ZnCd4Se2S3 (C2)

ZnCd4Se2S3 was derived from MgCd4Se5 (I-4; itself a constructed crystal) by replacing Mg by Zn, then replacing 60% of the Se by S in an ordered pattern.

VASP relaxed the cell in HSE06, with PBE PAW potentials (S, Zn, Se, Cd), a 450 eV cutoff, Gaussian smearing of 0.02 eV, 25% exact exchange screened at 0.2 1/Å, and energies, forces and stresses corrected to twice the k-points along each axis by r2SCAN's change. A copy was also relaxed with r2SCAN (VASP).

Computing times, on virtual CPUs of a shared Intel Xeon server
Method | k-points | One run
HSE06 (VASP) | 2×2×2 | 7.3 min on 2 CPUs
r2SCAN (VASP) | 5×5×5 | 2.7 min on 12 CPUs
mBJ (VASP) | 5×5×5 | 4.2 min on 2 CPUs
MN12-SX (VASP) | 3×3×3 | 5 min on 16 CPUs
One run is the wall time to compute the 10-atom cell from scratch, at fixed geometry with those k-points, plus any analysis of its bands, orbitals and charges, which differs between methods. Semilocal runs correct the energies, forces and stresses of HSE06 (VASP) for a coarse k-mesh, and a single run's time leaves them out.

The formation energy's elemental references include the S8 molecule. Optical values are for the mean permittivity over polarisations, from direct transitions, broadened by 0.1 eV or more, and lack excitons, local fields and phonons. They have a k-mesh of their own (8×8×8), which can leave them a few per cent off. For HSE06 they come from its own bands, often on a coarser mesh. The onset of absorption is not the band gap. In tests on known crystals, it was typically 23% too low in PBEsol and 8% too low in r2SCAN, but 9% too high with the hybrid HSE06. The HSE06 k-mesh is coarse, which can put its gap about 0.1 eV off.

Property | Method and value
Band gap (eV) | HSE06 gives 1.98, r2SCAN gives 1.43
Formation energy (eV/atom) | HSE06 gives −0.774, r2SCAN gives −0.800
Volume per atom (Å³) | HSE06 gives 25.63, r2SCAN gives 25.46
Onset of strong absorption (10 per μm), in eV | HSE06 gives 3.64, r2SCAN gives 3.06

In HSE06 the gap is direct; the valence edge is mainly Se p and S p; the conduction edge is mainly Cd s and S s. Local-orbital LDA in the program SIESTA disagrees on the band gap, giving 0.80 eV. PBEsol+D3 in the program GPAW disagrees on the band gap, giving 0.81 eV.

At 0 K, the machine-learned potential PET-MAD-S 1.6 finds no imaginary vibration in a supercell of 80 atoms. Its HSE06 energy of mixing from ZnCd4Se5 and ZnCd4S5 in the I-4 structure is +4 meV/atom.

The crystal is monoclinic (C2). Its primitive cell in POSCAR format:
ZnCd4Se2S3
1.0
-4.6385 4.6535 2.9509
4.6385 -4.6535 2.9509
4.666 4.6809 -2.9509
Zn S Se Cd
1 3 2 4
Direct
0.0198 0.0198 0
0.7493 0.2493 0.5
0.3305 0.0435 0.9044
0.139 0.4261 0.0956
0.5757 0.6764 0.7177
0.9587 0.858 0.2823
0.5926 0.7958 0.3906
0.7895 0.3836 0.194
0.4052 0.202 0.6094
0.1896 0.5955 0.806